Relaxed point defects in Ti3MoC4 (P63/mmc)

Each is one defect in a periodic cell, named by the atoms that it adds and removes. Nearby atoms may have rearranged, and its site needn't be the most stable one. Unless it was free, the lattice is the bulk crystal's, which may come from another functional.

Cu in place of one Ti atom (C56CuMo14Ti41, net moment 0.9 μB), relaxed in r2SCAN:
112
Lattice="6.0816 5.2669 0 1.5204 -7.9003 0 -1.5204 2.6334 -20.192" pbc="T T T"
Ti 0.003 -5.263 -20.175
Ti 1.523 -2.638 -20.175
Ti 0 -0.004 -20.184
Ti 3.041 0 -20.175
Ti 1.516 2.634 -20.175
Ti 4.558 2.636 -20.183
Ti 3.045 5.269 -20.184
C -0.035 -3.491 -18.963
C 0 1.713 -18.963
C 1.558 4.409 -18.963
C 1.526 -0.894 -18.924
C 4.573 -0.865 -18.925
C 3.024 1.759 -18.925
C 4.561 4.389 -18.933
Cu 1.522 -4.39 -17.883
Ti 0.009 -1.782 -17.667
Ti 3.027 -1.778 -17.663
Ti 1.508 0.9 -17.663
Ti 4.587 0.877 -17.662
Ti 3.014 3.517 -17.669
Ti 4.58 6.165 -17.668
C 1.52 -2.644 -16.396
C -0.001 0.009 -16.416
C 3.041 0 -16.407
C 6.09 0.005 -16.396
C 1.511 2.639 -16.397
C 4.569 2.629 -16.416
C 3.033 5.262 -16.416
Mo 0.002 -3.51 -15.145
Mo 3.04 -3.514 -15.145
Mo 1.517 -0.862 -15.131
Mo 4.549 -0.889 -15.131
Mo -0.004 1.757 -15.145
Mo 3.055 1.75 -15.131
Mo 4.561 4.389 -15.143
C 1.52 -2.628 -13.871
C -0.003 0.007 -13.866
C 3.04 0 -13.861
C 6.076 -0.003 -13.871
C 1.525 2.631 -13.872
C 4.568 2.632 -13.866
C 3.036 5.261 -13.866
Ti 1.52 -4.389 -12.622
Ti -0.001 -1.756 -12.615
Ti 3.039 -1.756 -12.613
Ti 1.52 0.879 -12.613
Ti 4.561 0.877 -12.613
Ti 3.04 3.512 -12.615
Ti 4.561 6.144 -12.615
C 3.04 -3.512 -11.355
C 1.52 -0.878 -11.353
C 4.561 -0.878 -11.353
C -0.001 1.756 -11.355
C 3.04 1.756 -11.353
C 6.082 1.756 -11.355
C 4.561 4.389 -11.355
Ti 1.52 -2.634 -10.099
Ti 4.561 -2.633 -10.098
Ti 0 0 -10.098
Ti 3.041 0 -10.097
Ti 6.082 0 -10.099
Ti 1.52 2.634 -10.099
Ti 4.561 2.633 -10.098
C 1.52 -4.389 -8.836
C 0 -1.755 -8.836
C 3.041 -1.756 -8.836
C 6.082 -1.756 -8.837
C 1.52 0.878 -8.836
C 4.561 0.878 -8.836
C 3.041 3.511 -8.836
Ti 1.521 -6.145 -7.579
Ti 3.041 -3.511 -7.579
Ti 1.52 -0.878 -7.579
Ti 4.561 -0.878 -7.579
Ti 3.041 1.756 -7.579
Ti 6.082 1.756 -7.579
Ti 4.561 4.389 -7.579
C 3.041 -5.267 -6.323
C 1.52 -2.633 -6.324
C 4.561 -2.633 -6.324
C 0 0 -6.323
C 3.041 0 -6.323
C 6.082 0 -6.324
C 4.561 2.633 -6.324
Mo 6.082 -1.755 -5.05
Mo 3.041 3.511 -5.05
Mo 1.521 -4.389 -5.05
Mo 3.041 -1.755 -5.05
Mo 1.521 0.878 -5.049
Mo 4.561 0.878 -5.049
Mo 6.082 3.512 -5.049
C 3.042 -5.267 -3.771
C 1.521 -2.632 -3.774
C 4.561 -2.633 -3.775
C 0 0.001 -3.771
C 3.04 0 -3.771
C 6.082 -0.001 -3.774
C 4.56 2.633 -3.774
Ti 1.519 -6.146 -2.513
Ti 3.042 -3.512 -2.51
Ti 1.523 -0.878 -2.513
Ti 4.56 -0.878 -2.51
Ti 3.04 1.758 -2.513
Ti 6.082 1.756 -2.517
Ti 4.562 4.391 -2.51
C 1.52 -4.387 -1.263
C 4.564 -4.386 -1.262
C 3.042 -1.759 -1.261
C 6.078 -1.755 -1.261
C 1.521 0.878 -1.253
C 4.564 0.877 -1.264
C 6.08 3.51 -1.264

Cu in place of one Mo atom (C56CuMo13Ti42), relaxed in r2SCAN:
112
Lattice="6.0816 5.2669 0 1.5204 -7.9003 0 -1.5204 2.6334 -20.192" pbc="T T T"
Ti 1.518 -2.64 -20.18
Ti -0.001 -0.011 -20.185
Ti 3.045 -0.006 -20.188
Ti -1.518 2.63 -20.185
Ti 4.563 2.623 -20.181
C 0.001 -3.519 -18.915
C 1.528 -0.881 -18.931
C 4.56 -0.88 -18.934
C 0.001 1.747 -18.93
C 3.038 1.758 -18.929
C 1.519 4.392 -18.929
C 4.557 4.377 -18.94
Ti 3.048 -1.756 -17.697
Ti 1.526 0.877 -17.69
Ti 3.025 3.507 -17.7
Ti 4.564 6.122 -17.686
Ti 1.493 -4.407 -17.641
Ti 0 -1.769 -17.642
Ti 4.59 0.859 -17.642
C 1.542 -2.597 -16.403
C -0.003 -0.005 -16.421
C 3.054 0.012 -16.425
C 6.082 -0.041 -16.435
C 1.512 2.642 -16.421
C 4.54 2.666 -16.402
C 3.035 5.267 -16.443
Mo 3.068 -3.507 -15.144
Cu 0.001 -3.11 -15.144
Mo 4.562 -0.878 -15.144
Mo 1.558 -0.831 -15.144
Mo -0.008 1.75 -15.144
Mo 3.013 1.765 -15.144
Mo 4.521 4.428 -15.144
C 1.542 -2.597 -13.885
C -0.003 -0.005 -13.867
C 3.054 0.012 -13.863
C 6.082 -0.041 -13.853
C 1.512 2.642 -13.867
C 4.54 2.666 -13.885
C 3.035 5.267 -13.845
Ti 1.493 -4.407 -12.647
Ti 0 -1.769 -12.646
Ti 3.048 -1.756 -12.591
Ti 1.526 0.877 -12.598
Ti 4.59 0.859 -12.646
Ti 3.025 3.507 -12.588
Ti 4.564 6.121 -12.602
C 3.04 -3.509 -11.358
C 1.528 -0.881 -11.358
C 4.56 -0.88 -11.354
C 0.001 1.747 -11.358
C 6.083 1.748 -11.373
C 3.038 1.758 -11.359
C 4.557 4.377 -11.347
Ti 1.518 -2.64 -10.108
Ti 4.564 -2.641 -10.092
Ti -0.001 -0.011 -10.103
Ti 3.045 -0.006 -10.1
Ti 6.084 -0.004 -10.103
Ti 1.517 2.626 -10.097
Ti 4.563 2.623 -10.107
C 1.52 -4.394 -8.842
C 0.001 -1.763 -8.841
C 3.04 -1.76 -8.835
C 6.082 -1.761 -8.836
C 1.521 0.873 -8.837
C 4.563 0.872 -8.84
C 3.04 3.504 -8.835
Ti 1.52 -6.15 -7.582
Ti 3.041 -3.515 -7.583
Ti 1.521 -0.883 -7.584
Ti 4.562 -0.883 -7.582
Ti 3.041 1.751 -7.583
Ti 6.081 1.751 -7.582
Ti 4.562 4.383 -7.581
C 3.041 -5.273 -6.323
C 1.52 -2.639 -6.324
C 4.561 -2.639 -6.323
C 0 -0.005 -6.324
C 3.041 -0.006 -6.324
C 6.082 -0.005 -6.324
C 4.562 2.628 -6.325
Mo 1.521 -4.394 -5.047
Mo 3.041 -1.761 -5.049
Mo 6.082 -1.76 -5.047
Mo 1.521 0.873 -5.047
Mo 4.561 0.873 -5.049
Mo 3.041 3.506 -5.048
Mo 6.082 3.506 -5.049
C 3.041 -5.273 -3.771
C 1.52 -2.639 -3.772
C 4.561 -2.639 -3.773
C 0.001 -0.005 -3.771
C 3.041 -0.006 -3.773
C 6.082 -0.005 -3.771
C 4.561 2.628 -3.773
Ti 1.52 -6.149 -2.514
Ti 3.041 -3.517 -2.512
Ti 1.52 -0.883 -2.514
Ti 4.561 -0.882 -2.513
Ti 6.082 1.75 -2.515
Ti 3.041 1.752 -2.513
Ti 4.562 4.384 -2.515
C 1.521 -4.397 -1.255
C 4.56 -4.394 -1.261
C 3.041 -1.76 -1.259
C 6.084 -1.761 -1.256
C 1.52 0.872 -1.253
C 4.56 0.871 -1.261
C 6.082 3.506 -1.26
Ti 3.037 -0.007 0.001
Ti 4.564 2.626 -0.004

Cu in place of one C atom (C55CuMo14Ti42), relaxed in r2SCAN:
112
Lattice="6.0816 5.2669 0 1.5204 -7.9003 0 -1.5204 2.6334 -20.192" pbc="T T T"
Ti -1.518 2.635 -20.19
C 3.027 1.765 -18.958
C 1.538 4.401 -18.958
C 4.565 4.372 -18.958
C 0.005 -3.509 -18.947
C 1.523 -0.876 -18.948
C 4.561 -0.874 -18.947
C 0.001 1.754 -18.946
Ti 4.433 0.955 -17.801
Ti 0.133 3.588 -17.801
Ti 4.562 5.995 -17.801
Ti 0.023 -1.794 -17.673
Ti 3.067 -1.716 -17.673
Ti 1.478 0.881 -17.673
Ti 3.043 3.513 -17.68
Cu 6.084 0.002 -16.477
C 1.521 -2.624 -16.413
C 0.01 -0.001 -16.413
C 3.038 -0.004 -16.413
C 1.533 2.624 -16.41
C 4.568 2.649 -16.41
C 3.029 5.265 -16.411
Mo 3.025 -3.539 -15.131
Mo 1.523 -0.876 -15.122
Mo 3.077 1.756 -15.131
Mo 4.547 4.421 -15.13
Mo 0.006 -3.373 -15.05
Mo 4.444 -0.942 -15.05
Mo 0.118 1.685 -15.05
C 6.084 0.001 -13.95
C 1.528 -2.614 -13.816
C 0.016 -0.013 -13.815
C 3.024 -0.003 -13.816
C 1.555 2.622 -13.829
C 4.558 2.67 -13.829
C 3.015 5.246 -13.829
Ti 1.511 -4.394 -12.602
Ti 3.034 -1.764 -12.573
Ti -0.002 -1.742 -12.573
Ti 1.535 0.876 -12.573
Ti 4.575 0.872 -12.602
Ti 3.043 3.512 -12.585
Ti 4.564 6.159 -12.602
C 3.038 -3.513 -11.332
C 1.523 -0.877 -11.324
C 4.567 -0.874 -11.335
C -0.002 1.759 -11.335
C 3.048 1.754 -11.332
C 6.084 1.752 -11.335
C 4.564 4.396 -11.332
Ti 1.521 -2.636 -10.083
Ti 4.564 -2.632 -10.087
Ti 0 0.004 -10.083
Ti 3.047 0.002 -10.083
Ti 6.084 0.001 -10.088
Ti 1.523 2.635 -10.087
Ti 4.563 2.634 -10.087
C 1.523 -4.389 -8.825
C 0.002 -1.755 -8.823
C 3.044 -1.755 -8.823
C 6.083 -1.754 -8.825
C 1.523 0.879 -8.823
C 4.564 0.879 -8.825
C 3.043 3.512 -8.826
Ti 1.523 -6.144 -7.576
Ti 3.044 -3.51 -7.576
Ti 1.523 -0.877 -7.576
Ti 4.563 -0.877 -7.577
Ti 3.042 1.757 -7.576
Ti 6.084 1.757 -7.576
Ti 4.564 4.389 -7.575
C 3.043 -5.266 -6.323
C 1.523 -2.632 -6.322
C 4.563 -2.632 -6.323
C 0.002 0.001 -6.322
C 3.043 0.001 -6.322
C 6.084 0.001 -6.322
C 4.564 2.635 -6.323
Mo 4.564 0.879 -5.053
Mo 1.523 -4.388 -5.05
Mo 3.044 -1.755 -5.049
Mo 6.084 -1.755 -5.05
Mo 1.523 0.879 -5.049
Mo 3.043 3.512 -5.05
Mo 6.084 3.512 -5.049
C 3.043 -5.265 -3.78
C 1.523 -2.632 -3.78
C 4.563 -2.633 -3.78
C 0.002 0.001 -3.779
C 3.043 0.002 -3.781
C 6.083 0.001 -3.781
C 4.564 2.634 -3.781
Ti 1.522 -6.147 -2.524
Ti 3.043 -3.51 -2.528
Ti 1.52 -0.875 -2.524
Ti 4.564 -0.878 -2.528
Ti 3.041 1.757 -2.528
Ti 6.085 1.758 -2.528
Ti 4.567 4.392 -2.524
C 1.521 -4.39 -1.274
C 4.566 -4.388 -1.274
C 3.041 -1.752 -1.274
C 6.084 -1.755 -1.281
C 1.521 0.879 -1.281
C 4.563 0.879 -1.276
C 6.084 3.514 -1.281
Ti 3.041 -5.249 -0.025
Ti 1.537 -2.638 -0.025
Ti 4.55 -2.642 -0.025
Ti 3.039 0.002 -0.042
Ti 6.085 -0.001 -0.042
Ti 4.565 2.638 -0.042
